Relaxed point defects in Ba4Hf2C2O7 (P4/nmm)

Each is one defect in a periodic cell, named by the atoms that it adds and removes. Nearby atoms may have rearranged, and its site needn't be the most stable one. Unless it was free, the lattice is the bulk crystal's, which may come from another functional.

One interstitial C atom (Ba32C17Hf16O56, charge +4), loosely relaxed in r2SCAN:
121
Lattice="11.8049 0 0 0 11.8049 0 0 0 15.3163" pbc="T T T"
O 7.315 1.464 0.025
O 1.493 7.446 0.025
O 7.304 7.457 0.03
O 4.431 10.327 0.011
Hf 1.359 1.595 1.849
Hf 4.535 10.225 1.942
O 8.839 0.023 2.036
O 8.845 2.943 2.047
O 0.012 5.916 2.046
O 2.932 5.921 2.038
O 5.889 5.919 2.044
O 8.845 5.919 1.999
O 8.842 8.871 2.042
Hf 10.319 10.353 2.05
O 0.047 0.042 2.125
O 2.942 0.015 2.079
Hf 7.359 1.479 2.084
O 2.914 2.909 2.122
O 5.902 2.971 2.103
Hf 4.407 4.443 2.05
Hf 10.308 4.451 2.068
Hf 1.478 7.401 2.084
Hf 7.39 7.371 2.08
O 11.789 8.856 2.104
O 0.005 2.954 2.195
O 2.975 8.908 2.21
O 5.853 11.784 2.211
O 5.896 8.866 2.288
C 2.929 0.028 3.395
O 2.12 0.838 3.974
Ba 7.48 4.482 4.02
Ba 10.28 7.283 4.028
O 3.722 11.041 4.006
Ba 10.225 1.514 4.059
Ba 1.446 4.537 4.063
O 4.381 4.524 4.085
O 10.282 4.479 4.07
Ba 4.413 7.203 4.053
Ba 7.561 10.347 4.054
O 10.242 10.384 4.084
O 7.436 7.324 4.214
O 7.449 1.513 4.251
O 1.445 7.313 4.251
Ba 4.746 1.992 4.356
Ba 0.967 10.012 4.357
Ba 7.394 7.367 6.89
C 10.407 1.442 7.03
Ba 7.492 1.458 7.042
C 1.518 4.355 7.03
C 7.347 4.406 6.992
Ba 1.499 7.276 7.038
C 10.355 7.412 6.992
C 4.449 7.452 6.999
C 7.31 10.311 6.998
C 4.624 1.607 7.188
C 1.35 10.138 7.188
C 7.407 4.428 8.246
C 10.333 7.355 8.247
C 10.384 1.467 8.285
C 1.491 4.377 8.285
C 4.428 7.373 8.252
C 7.388 10.333 8.251
C 4.375 1.411 8.399
Ba 1.5 1.457 8.396
Ba 10.316 4.439 8.394
Ba 4.477 4.452 8.424
Ba 4.461 10.302 8.446
Ba 10.308 10.286 8.421
C 1.548 10.384 8.399
O 1.482 1.473 11.003
O 4.445 4.462 11.061
O 10.297 4.464 11.063
O 4.444 10.316 11.078
O 10.303 10.319 11.06
O 7.37 1.467 11.187
Ba 7.387 4.467 11.238
O 1.487 7.395 11.185
Ba 4.445 7.37 11.236
O 7.376 7.381 11.204
Ba 10.292 7.375 11.245
Ba 7.392 10.312 11.238
Ba 4.512 1.486 11.287
Ba 10.217 1.493 11.252
Ba 1.466 4.548 11.255
Ba 1.473 10.248 11.282
Hf 1.467 1.49 13.033
O 0.002 0.012 13.148
O 0 2.955 13.128
O 2.942 2.956 13.149
Hf 4.428 10.333 13.134
O 2.946 0.006 13.196
O 8.854 0.005 13.236
Hf 7.363 1.483 13.173
O 5.887 2.961 13.227
O 8.851 2.958 13.236
Hf 4.422 4.431 13.159
Hf 10.326 4.436 13.182
O 2.953 5.909 13.237
O 5.885 5.904 13.238
O 11.802 5.911 13.236
Hf 1.473 7.397 13.171
Hf 7.372 7.391 13.189
O 2.958 8.877 13.245
O 5.884 8.875 13.221
O 8.858 8.877 13.239
O 11.802 8.877 13.227
Hf 10.33 10.34 13.158
O 5.884 11.802 13.244
O 8.854 5.905 13.263
O 1.456 1.5 15.239
Ba 4.468 1.531 15.241
Ba 10.245 1.488 15.234
Ba 1.47 4.52 15.231
Ba 4.427 7.314 15.236
Ba 1.421 10.295 15.248
Ba 7.444 10.337 15.232
O 4.39 4.386 15.276
Ba 7.37 4.436 15.278
O 10.394 4.368 15.275
Ba 10.325 7.392 15.272
O 10.373 10.372 15.275

One interstitial C atom (Ba32C17Hf16O56, charge -2), loosely relaxed in r2SCAN:
121
Lattice="11.8049 0 0 0 11.8049 0 0 0 15.3163" pbc="T T T"
O 1.491 1.446 0.002
O 1.489 7.38 0.001
O 7.399 7.397 0.003
O 2.964 2.931 2.047
O 5.926 2.923 2.002
O 11.793 2.917 2.007
O 5.922 5.911 2.022
O 11.799 5.917 2.036
O 0.005 8.845 2.035
Hf 1.478 1.458 2.083
Hf 7.382 1.461 2.077
O 8.846 2.936 2.058
Hf 4.449 4.415 2.083
Hf 10.329 4.414 2.099
O 2.959 5.902 2.081
O 8.851 5.902 2.072
Hf 1.48 7.385 2.084
Hf 7.381 7.372 2.083
O 2.956 8.842 2.055
O 5.918 8.838 2.083
O 8.853 8.838 2.089
Hf 4.431 10.316 2.131
Hf 10.335 10.319 2.12
O 0.009 11.79 2.05
O 2.955 11.795 2.074
O 5.916 11.796 2.081
O 8.854 11.797 2.092
Ba 10.363 1.479 4.029
Ba 1.471 4.4 3.955
O 4.611 4.384 4.048
Ba 7.366 4.412 4.018
Ba 10.354 7.37 4.031
Ba 7.371 10.318 4.036
Ba 4.399 1.515 4.061
O 10.351 4.395 4.088
Ba 4.404 7.323 4.065
Ba 1.48 10.343 4.075
O 4.441 10.302 4.119
O 10.36 10.302 4.114
O 1.452 1.469 4.172
O 7.373 1.48 4.226
O 7.376 7.359 4.238
O 1.449 7.454 4.183
C 2.152 4.691 6.469
Ba 7.38 1.48 6.879
Ba 1.499 7.294 6.881
Ba 7.392 7.35 6.884
C 4.48 1.392 7.017
C 10.298 1.421 6.992
C 7.313 4.423 6.99
C 10.334 7.388 7.013
C 4.489 7.482 7.047
C 1.508 10.334 7.04
C 7.412 10.316 7.014
Ba 1.495 1.625 7.078
C 1.587 4.363 7.611
C 10.243 1.421 8.245
Ba 4.304 4.414 8.215
C 7.383 4.39 8.242
C 4.491 1.432 8.272
C 4.489 7.409 8.299
C 10.304 7.377 8.267
C 7.396 10.309 8.268
C 1.487 10.391 8.293
Ba 10.398 4.41 8.42
Ba 4.424 10.328 8.404
Ba 10.365 10.315 8.397
C 1.214 3.864 8.769
O 10.354 10.321 11.042
O 4.442 4.438 11.112
O 10.257 4.438 11.097
O 4.43 10.325 11.055
O 1.487 1.317 11.223
Ba 4.403 1.501 11.23
O 7.377 1.477 11.165
Ba 10.382 1.488 11.225
Ba 7.36 4.411 11.215
O 1.487 7.372 11.192
O 7.384 7.359 11.172
Ba 7.386 10.321 11.245
Ba 1.499 4.418 11.315
Ba 4.427 7.341 11.253
Ba 10.345 7.354 11.252
Ba 1.487 10.334 11.264
Hf 1.485 1.449 13.193
Hf 7.388 1.465 13.152
O 2.968 2.933 13.232
O 5.91 2.945 13.227
O 8.864 2.94 13.226
O 11.802 2.94 13.213
Hf 4.44 4.42 13.198
Hf 10.321 4.419 13.197
O 5.913 5.89 13.233
O 8.86 5.893 13.232
O 11.79 5.903 13.242
Hf 1.485 7.376 13.181
Hf 7.387 7.367 13.164
O 2.966 8.857 13.22
O 5.907 8.85 13.204
O 8.866 8.852 13.189
O 11.802 8.854 13.22
Hf 4.437 10.322 13.202
Hf 10.334 10.321 13.198
O 5.909 11.785 13.201
O 8.868 11.787 13.175
O 2.978 5.908 13.26
O 2.974 11.779 13.255
O 11.794 11.782 13.257
O 7.404 1.426 15.311
Ba 4.438 1.458 15.299
Ba 10.331 1.463 15.299
Ba 1.48 4.419 15.301
O 4.442 4.419 15.276
Ba 7.388 4.416 15.287
O 10.316 4.419 15.278
Ba 4.433 7.375 15.304
Ba 10.333 7.373 15.297
Ba 1.486 10.318 15.309
O 4.459 10.313 15.284
Ba 7.386 10.319 15.3
O 10.297 10.316 15.277

One interstitial C atom (Ba32C17Hf16O56, charge +3, atomic moments summing to 0.6 μB), relaxed in r2SCAN:
121
Lattice="11.8049 0 0 0 11.8049 0 0 0 15.3163" pbc="T T T"
O 7.36 1.449 0.008
Ba 4.462 1.458 0.004
Ba 10.259 1.456 0.013
Ba 1.458 4.463 0.007
O 1.448 7.362 0.008
O 7.37 7.371 0.005
Ba 1.457 10.26 0.012
O 0.002 0.002 2.044
O 2.923 2.921 2.049
O 5.889 5.888 2.044
O 8.849 0.003 2.085
Hf 1.464 1.465 2.108
Hf 7.376 1.462 2.082
O 5.898 2.925 2.063
O 8.846 2.919 2.058
O 11.8 2.916 2.05
Hf 4.408 4.409 2.1
Hf 10.317 4.406 2.106
O 2.925 5.899 2.063
O 8.84 5.888 2.064
O 11.799 5.897 2.081
Hf 1.461 7.376 2.082
Hf 7.363 7.364 2.074
O 2.918 8.848 2.059
O 5.887 8.841 2.064
O 8.843 8.843 2.086
O 0.002 8.85 2.085
Hf 4.405 10.317 2.106
Hf 10.323 10.324 2.124
O 2.917 11.8 2.05
O 5.896 11.8 2.082
Ba 4.48 1.46 3.981
Ba 10.308 1.474 4.018
Ba 7.36 4.425 4.016
Ba 1.46 4.481 3.979
Ba 4.424 7.36 4.013
Ba 10.306 7.359 4.024
Ba 1.474 10.309 4.018
Ba 7.359 10.307 4.024
O 4.384 4.384 4.085
O 10.334 4.351 4.099
O 4.35 10.335 4.1
O 10.379 10.378 4.123
O 1.44 1.44 4.181
O 7.401 1.469 4.235
O 1.47 7.403 4.236
O 7.361 7.362 4.215
Ba 1.74 1.741 6.622
Ba 7.365 7.364 6.84
Ba 7.412 1.492 6.861
Ba 1.49 7.411 6.862
C 4.524 1.472 6.993
C 7.424 4.43 7.01
C 1.473 4.525 6.993
C 4.428 7.426 7.01
C 10.34 7.41 7.018
C 7.407 10.34 7.018
C 10.392 1.522 7.774
C 1.523 10.392 7.776
C 4.449 1.485 8.246
C 1.486 4.451 8.246
C 7.403 4.39 8.265
C 4.391 7.403 8.265
C 10.372 7.358 8.272
C 7.358 10.374 8.272
Ba 4.462 4.462 8.431
Ba 10.332 4.471 8.429
Ba 4.471 10.332 8.429
C 11.354 1.212 8.523
Ba 10.205 10.206 8.476
C 1.212 11.355 8.523
C 0.678 0.678 9.217
O 1.161 1.162 10.335
O 4.441 4.441 11.041
O 10.289 4.416 11.04
O 4.416 10.289 11.039
O 10.273 10.273 11.039
Ba 4.537 1.449 11.237
O 7.37 1.457 11.193
Ba 1.449 4.537 11.235
O 1.457 7.371 11.193
O 7.368 7.368 11.197
Ba 10.142 1.457 11.299
Ba 7.358 4.436 11.263
Ba 10.277 7.346 11.284
Ba 4.436 7.358 11.264
Ba 1.457 10.143 11.299
Ba 7.346 10.278 11.283
O 2.886 0.001 13.037
O 0.001 2.887 13.038
O 2.885 2.886 12.981
O 0.001 0.001 13.061
Hf 7.345 1.457 13.202
O 5.863 2.925 13.212
O 8.844 2.929 13.223
Hf 4.4 4.4 13.181
Hf 10.312 4.402 13.196
O 2.925 5.863 13.212
O 5.866 5.867 13.231
O 8.848 5.868 13.226
O 11.785 5.866 13.208
Hf 1.457 7.345 13.203
Hf 7.355 7.355 13.187
O 2.929 8.844 13.222
O 5.867 8.849 13.227
O 8.844 8.846 13.233
O 11.784 8.844 13.217
Hf 4.402 10.313 13.196
Hf 10.306 10.307 13.211
O 5.867 11.784 13.208
O 8.844 11.784 13.217
Hf 1.446 1.447 13.336
O 4.347 4.346 15.248
O 1.468 1.469 15.264
Ba 7.359 4.416 15.299
O 10.367 4.366 15.258
Ba 4.415 7.358 15.301
Ba 10.302 7.359 15.311
Ba 7.36 10.304 15.312
O 10.349 10.348 15.269
O 4.366 10.366 15.258

One interstitial C atom (Ba32C17Hf16O56, charge +1, atomic moments summing to 0.4 μB), loosely relaxed in r2SCAN:
121
Lattice="11.8049 0 0 0 11.8049 0 0 0 15.3163" pbc="T T T"
O 7.337 1.437 0.002
O 1.438 7.337 0.002
O 7.344 7.343 0.007
O 2.916 2.916 2.021
O 8.834 2.916 2.035
O 11.793 2.91 2.023
O 5.879 5.878 2.049
O 2.915 8.836 2.034
O 2.91 11.793 2.023
O 11.796 11.795 2.036
Hf 1.457 1.458 2.088
Hf 7.371 1.455 2.083
O 5.89 2.919 2.062
Hf 4.399 4.4 2.088
Hf 10.312 4.394 2.098
O 2.918 5.89 2.062
O 8.831 5.878 2.07
O 11.792 5.887 2.091
Hf 1.455 7.37 2.083
Hf 7.353 7.354 2.076
O 5.878 8.832 2.071
O 8.83 8.829 2.062
O 11.798 8.84 2.061
Hf 4.395 10.312 2.098
Hf 10.312 10.313 2.091
O 5.886 11.793 2.09
O 8.84 11.798 2.061
Ba 4.461 1.465 4.017
Ba 10.321 1.46 4.041
Ba 7.356 4.405 4.025
Ba 1.464 4.462 4.016
Ba 4.405 7.355 4.023
Ba 10.316 7.362 4.026
Ba 1.459 10.321 4.042
Ba 7.363 10.317 4.025
O 1.441 1.441 4.148
O 10.321 4.315 4.088
O 4.373 4.373 4.071
O 4.315 10.321 4.088
O 10.334 10.334 4.087
O 7.431 1.468 4.229
O 1.468 7.432 4.229
O 7.363 7.364 4.215
Ba 1.642 1.642 6.722
Ba 7.547 1.481 6.937
Ba 7.397 7.397 6.881
Ba 1.48 7.548 6.937
C 4.572 1.532 6.968
C 7.423 4.446 7.001
C 1.532 4.571 6.969
C 4.445 7.425 7.001
C 10.338 7.405 7.002
C 7.402 10.339 7.003
C 10.52 1.514 7.846
C 1.515 10.52 7.849
C 4.567 1.532 8.223
C 1.532 4.569 8.224
C 7.431 4.423 8.255
C 4.424 7.43 8.256
C 10.358 7.385 8.257
C 7.386 10.358 8.257
Ba 10.394 4.393 8.396
Ba 4.468 4.467 8.375
Ba 4.393 10.395 8.396
Ba 10.386 10.386 8.418
C 11.461 1.334 8.728
C 1.332 11.463 8.729
C 0.766 0.767 9.412
O 1.274 1.277 10.61
O 4.434 4.434 11.021
O 10.271 4.41 11.045
O 4.412 10.271 11.045
O 10.248 10.248 11.071
Ba 4.474 1.433 11.199
O 7.357 1.452 11.182
Ba 7.354 4.411 11.235
Ba 1.431 4.474 11.197
Ba 10.263 7.345 11.236
O 1.452 7.358 11.182
Ba 4.411 7.353 11.233
O 7.353 7.354 11.196
Ba 7.346 10.264 11.234
Ba 10.158 1.437 11.27
Ba 1.436 10.159 11.27
O 2.878 2.88 12.983
O 11.777 2.883 13.068
O 2.882 11.777 13.068
O 11.775 11.776 13.106
Hf 1.424 1.424 13.249
Hf 7.331 1.442 13.182
O 5.844 2.91 13.195
O 8.822 2.924 13.224
Hf 4.387 4.386 13.158
Hf 10.297 4.394 13.175
O 2.91 5.844 13.195
O 5.852 5.853 13.21
O 8.828 5.856 13.219
O 11.776 5.85 13.196
Hf 1.44 7.331 13.182
Hf 7.342 7.341 13.186
O 2.925 8.821 13.224
O 5.856 8.828 13.219
O 8.821 8.823 13.238
O 11.764 8.818 13.218
Hf 4.394 10.298 13.175
Hf 10.285 10.285 13.189
O 5.851 11.776 13.196
O 8.818 11.765 13.219
O 1.45 1.45 15.211
O 4.346 4.347 15.236
Ba 4.428 1.447 15.296
Ba 10.264 1.446 15.308
Ba 1.444 4.428 15.298
Ba 7.346 4.401 15.289
O 10.346 4.377 15.253
Ba 4.402 7.346 15.292
Ba 10.291 7.346 15.292
Ba 1.443 10.264 15.305
O 4.376 10.347 15.253
Ba 7.346 10.29 15.296
O 10.326 10.328 15.263

One interstitial C atom (Ba32C17Hf16O56, charge -1, atomic moments summing to 0.5 μB), loosely relaxed in r2SCAN:
121
Lattice="11.8049 0 0 0 11.8049 0 0 0 15.3163" pbc="T T T"
O 7.403 1.444 -0.002
O 1.49 1.461 0.006
O 1.491 7.384 0.005
O 7.396 7.396 0.007
O 5.923 2.922 2.011
O 11.803 2.924 2.026
O 0.003 5.912 2.038
O 5.92 5.911 2.021
Hf 1.48 1.459 2.078
Hf 7.383 1.463 2.073
O 2.957 2.939 2.062
O 8.851 2.937 2.074
Hf 4.454 4.414 2.075
Hf 10.332 4.415 2.101
O 2.957 5.897 2.079
O 8.854 5.898 2.078
Hf 1.482 7.38 2.08
Hf 7.382 7.37 2.08
O 0.01 8.843 2.051
O 2.957 8.839 2.07
O 5.916 8.838 2.089
O 8.855 8.839 2.082
Hf 4.434 10.319 2.126
Hf 10.337 10.32 2.107
O 0.01 11.798 2.053
O 2.955 11.801 2.07
O 5.916 11.8 2.074
O 8.857 11.8 2.081
Ba 1.48 4.403 3.933
Ba 4.414 1.502 4.045
Ba 10.348 1.465 4.02
O 4.597 4.401 4.041
Ba 7.361 4.413 4.014
Ba 10.349 7.369 4.024
Ba 1.482 10.332 4.047
Ba 7.374 10.322 4.026
O 10.381 4.411 4.095
Ba 4.416 7.321 4.056
O 4.438 10.326 4.11
O 10.348 10.314 4.097
O 1.457 1.475 4.196
O 7.369 1.473 4.227
O 1.456 7.408 4.206
O 7.375 7.361 4.236
C 2.284 4.64 6.489
Ba 7.367 1.467 6.869
Ba 1.475 1.569 6.945
Ba 1.518 7.32 6.873
Ba 7.399 7.368 6.873
C 4.444 1.421 7.032
C 10.31 1.427 6.992
C 7.323 4.423 7.005
C 10.358 7.349 7.012
C 1.507 10.321 7.024
C 7.403 10.321 7.014
C 4.485 7.493 7.053
C 1.616 4.338 7.575
C 10.212 1.421 8.243
C 4.467 1.479 8.285
C 7.355 4.403 8.258
C 10.331 7.346 8.267
C 4.477 7.395 8.304
C 7.39 10.31 8.268
C 1.487 10.36 8.278
Ba 4.403 4.443 8.359
Ba 4.427 10.341 8.41
Ba 10.354 10.306 8.4
Ba 10.29 4.386 8.468
C 1.104 3.88 8.689
O 10.349 10.326 11.043
O 4.42 4.435 11.068
O 10.262 4.433 11.089
O 4.43 10.333 11.057
O 1.499 1.357 11.217
O 7.385 1.471 11.177
Ba 10.367 1.476 11.241
O 1.49 7.354 11.193
O 7.397 7.358 11.187
Ba 4.418 1.477 11.255
Ba 1.472 4.427 11.329
Ba 7.37 4.419 11.259
Ba 4.433 7.367 11.267
Ba 10.341 7.361 11.257
Ba 1.489 10.339 11.266
Ba 7.385 10.325 11.257
Hf 1.485 1.452 13.193
Hf 7.387 1.465 13.165
O 0 2.946 13.205
O 2.964 2.943 13.217
O 5.905 2.947 13.21
O 8.863 2.943 13.225
Hf 4.437 4.421 13.197
Hf 10.32 4.418 13.21
O 2.973 5.901 13.242
O 5.908 5.889 13.217
O 8.861 5.893 13.236
O 11.798 5.892 13.231
Hf 1.485 7.377 13.185
Hf 7.385 7.37 13.177
O 5.904 8.849 13.203
O 0 8.851 13.212
O 2.964 8.855 13.214
O 8.867 8.851 13.196
Hf 4.437 10.322 13.21
Hf 10.336 10.321 13.201
O 5.905 11.79 13.21
O 8.87 11.79 13.188
O 11.798 11.787 13.242
O 2.974 11.785 13.25
Ba 4.439 1.46 15.301
Ba 10.335 1.462 15.3
Ba 1.48 4.419 15.301
O 4.44 4.415 15.261
Ba 7.383 4.418 15.293
O 10.321 4.413 15.279
Ba 4.438 7.373 15.302
Ba 10.336 7.371 15.301
Ba 1.482 10.323 15.307
O 4.449 10.308 15.283
Ba 7.383 10.321 15.299
O 10.311 10.314 15.271

One interstitial O atom (Ba32C16Hf16O57, charge +2), loosely relaxed in r2SCAN:
121
Lattice="11.8049 0 0 0 11.8049 0 0 0 15.3163" pbc="T T T"
O 1.506 1.442 0.029
O 7.333 1.445 0.027
O 1.503 7.421 0.027
O 7.339 7.414 0.023
O 4.407 10.347 0.002
O 11.803 2.95 2.049
Hf 4.416 10.338 1.973
O 0.001 0.004 2.068
O 8.837 0.011 2.065
Hf 1.466 1.482 2.104
Hf 7.367 1.483 2.101
O 2.944 2.947 2.066
O 5.901 2.955 2.065
O 8.832 2.952 2.065
Hf 4.417 4.433 2.075
Hf 10.319 4.435 2.086
O 2.938 5.917 2.065
O 5.899 5.914 2.067
O 8.834 5.918 2.059
O 11.801 5.921 2.065
Hf 1.465 7.387 2.102
Hf 7.365 7.39 2.099
O 8.839 8.857 2.066
O 11.799 8.855 2.064
Hf 10.32 10.336 2.075
O 2.957 8.882 2.19
O 5.873 8.882 2.179
O 2.964 11.79 2.229
O 5.872 11.796 2.19
Ba 10.323 1.511 4.035
Ba 1.439 4.43 4.031
Ba 7.39 4.441 4.036
Ba 4.421 7.249 4.04
Ba 10.314 7.364 4.03
Ba 7.504 10.334 4.038
Ba 4.415 1.608 4.055
O 4.414 4.434 4.089
O 10.32 4.434 4.087
Ba 1.342 10.337 4.055
O 10.319 10.34 4.089
O 1.419 1.53 4.227
O 7.384 1.497 4.233
O 1.452 7.37 4.234
O 7.393 7.364 4.229
O 4.601 10.153 4.314
O 3.944 10.813 5.329
Ba 1.47 1.473 6.871
Ba 7.382 1.494 6.89
Ba 1.458 7.377 6.89
Ba 7.375 7.375 6.885
C 10.331 1.482 7.016
C 4.441 1.593 7.031
C 1.466 4.423 7.016
C 7.369 4.438 7.016
C 4.414 7.366 7.006
C 10.315 7.386 7.015
C 1.36 10.314 7.031
C 7.387 10.339 7.007
C 4.393 1.478 8.28
C 10.314 1.483 8.271
C 1.465 4.439 8.271
C 7.37 4.433 8.271
C 4.412 7.393 8.261
C 10.319 7.384 8.27
Ba 4.409 10.34 8.276
C 7.36 10.342 8.261
C 1.469 10.356 8.28
Ba 4.422 4.446 8.404
Ba 10.318 4.431 8.404
Ba 10.31 10.335 8.403
O 4.42 4.433 11.06
O 10.323 4.43 11.073
O 4.418 10.337 11.073
O 10.319 10.334 11.059
O 1.472 1.478 11.194
Ba 4.411 1.485 11.244
O 7.362 1.477 11.187
Ba 7.371 4.432 11.25
O 1.471 7.392 11.187
Ba 4.42 7.391 11.232
O 7.355 7.399 11.189
Ba 1.462 10.344 11.241
Ba 7.362 10.333 11.235
Ba 10.321 1.483 11.25
Ba 1.465 4.431 11.254
Ba 10.317 7.384 11.255
Hf 4.417 10.337 13.141
O 8.848 -0.001 13.214
O 11.791 0.002 13.222
Hf 1.467 1.481 13.186
Hf 7.364 1.479 13.179
O 2.948 2.961 13.223
O 5.886 2.964 13.216
O 8.845 2.96 13.233
O 11.791 2.961 13.232
Hf 4.416 4.435 13.181
Hf 10.318 4.435 13.2
O 2.95 5.907 13.214
O 5.887 5.905 13.216
O 8.845 5.907 13.22
O 11.793 5.909 13.233
Hf 1.469 7.39 13.18
Hf 7.365 7.389 13.183
O 2.952 8.872 13.23
O 5.881 8.873 13.23
O 8.847 8.868 13.218
O 11.79 8.869 13.216
Hf 10.319 10.337 13.181
O 2.952 11.802 13.22
O 5.882 11.801 13.229
Ba 4.419 1.523 15.274
Ba 10.321 1.483 15.302
Ba 1.466 4.432 15.301
O 4.419 4.436 15.273
Ba 7.368 4.437 15.294
O 10.317 4.437 15.277
Ba 4.42 7.35 15.277
Ba 10.314 7.387 15.296
Ba 1.426 10.336 15.274
Ba 7.405 10.334 15.276
O 10.319 10.336 15.272

One interstitial O atom (Ba32C16Hf16O57, charge -2), relaxed in r2SCAN:
121
Lattice="11.8049 0 0 0 11.8049 0 0 0 15.3163" pbc="T T T"
O 1.509 1.51 0.014
Ba 4.424 1.487 0.036
O 7.393 1.491 0.04
Ba 10.326 1.491 0.011
Ba 1.487 4.424 0.04
Ba 7.394 4.428 0.013
O 1.49 7.394 0.04
Ba 4.428 7.393 0.015
O 7.442 7.442 0.01
Ba 10.338 7.372 0.001
Ba 1.491 10.327 0.007
Ba 7.373 10.339 0.001
O 4.405 4.404 0.081
O 11.793 11.792 1.932
O 5.932 5.931 2
O 2.95 0.005 2.069
O 8.846 0.003 2.088
Hf 1.465 1.466 2.117
Hf 7.372 1.478 2.128
O 8.852 2.948 2.092
O 0.004 2.951 2.069
Hf 10.348 4.425 2.126
O 8.857 5.919 2.076
O 11.796 5.929 2.054
Hf 1.478 7.371 2.128
Hf 7.387 7.387 2.077
O 0.003 8.847 2.087
O 2.947 8.853 2.092
O 5.919 8.857 2.076
O 8.855 8.855 2.118
Hf 4.425 10.347 2.126
Hf 10.334 10.335 2.114
O 5.928 11.797 2.054
O 5.909 2.949 2.155
O 2.955 2.953 2.237
Hf 4.441 4.442 2.208
O 2.949 5.909 2.155
Ba 7.434 4.443 4.014
Ba 4.443 7.435 4.014
Ba 10.335 7.374 4.038
Ba 7.375 10.335 4.04
O 1.241 1.24 4.128
Ba 10.358 1.444 4.062
O 10.323 4.458 4.115
O 4.457 10.325 4.114
Ba 1.444 10.358 4.066
O 10.372 10.372 4.108
Ba 4.344 1.444 4.196
Ba 1.444 4.343 4.192
O 4.699 4.699 4.193
O 7.385 7.384 4.243
O 7.406 1.44 4.261
O 1.439 7.407 4.261
O 2.947 2.946 5.688
Ba 7.457 1.447 6.892
Ba 7.357 7.356 6.887
Ba 1.445 7.456 6.891
C 7.357 4.389 6.983
C 4.388 7.359 6.983
C 10.286 7.458 7.039
C 7.461 10.287 7.04
C 10.364 1.495 7.069
Ba 1.578 1.58 7.076
Ba 4.313 4.313 7.084
C 1.492 10.366 7.068
C 4.695 1.134 7.178
C 1.138 4.694 7.175
C 7.425 4.439 8.234
C 4.442 7.422 8.234
C 10.302 1.503 8.321
C 10.291 7.413 8.293
C 1.502 10.302 8.321
C 7.414 10.294 8.293
C 4.485 1.482 8.365
C 1.474 4.489 8.367
Ba 10.366 10.367 8.446
Ba 10.315 4.454 8.463
Ba 4.454 10.315 8.462
O 10.345 4.442 11.076
O 4.443 10.345 11.076
O 10.357 10.358 11.057
O 1.477 1.478 11.204
O 7.351 1.487 11.212
Ba 7.279 4.436 11.221
Ba 4.436 7.279 11.22
O 7.317 7.317 11.189
O 1.487 7.352 11.213
Ba 10.345 1.5 11.296
Ba 4.438 1.584 11.262
Ba 1.583 4.438 11.259
O 4.462 4.462 11.263
Ba 10.356 7.367 11.283
Ba 1.499 10.345 11.299
Ba 7.367 10.357 11.284
O 8.864 8.865 13.149
O 8.866 0.002 13.225
Hf 1.49 1.49 13.207
Hf 7.377 1.492 13.207
O 8.865 2.963 13.214
O 11.801 2.961 13.23
Hf 10.335 4.435 13.21
O 8.866 5.906 13.216
Hf 1.491 7.377 13.207
Hf 7.38 7.38 13.182
O 0.001 8.865 13.225
O 2.964 8.864 13.215
O 5.906 8.866 13.217
Hf 4.434 10.336 13.21
Hf 10.333 10.333 13.218
O 2.961 11.802 13.23
O 11.802 -0.001 13.254
O 2.961 2.963 13.274
O 5.911 2.963 13.31
Hf 4.438 4.438 13.295
O 2.963 5.91 13.309
O 5.91 5.911 13.342
O 11.803 5.906 13.253
O 5.907 11.803 13.254
O 10.317 4.422 15.291
O 4.423 10.317 15.291
O 10.28 10.28 15.275
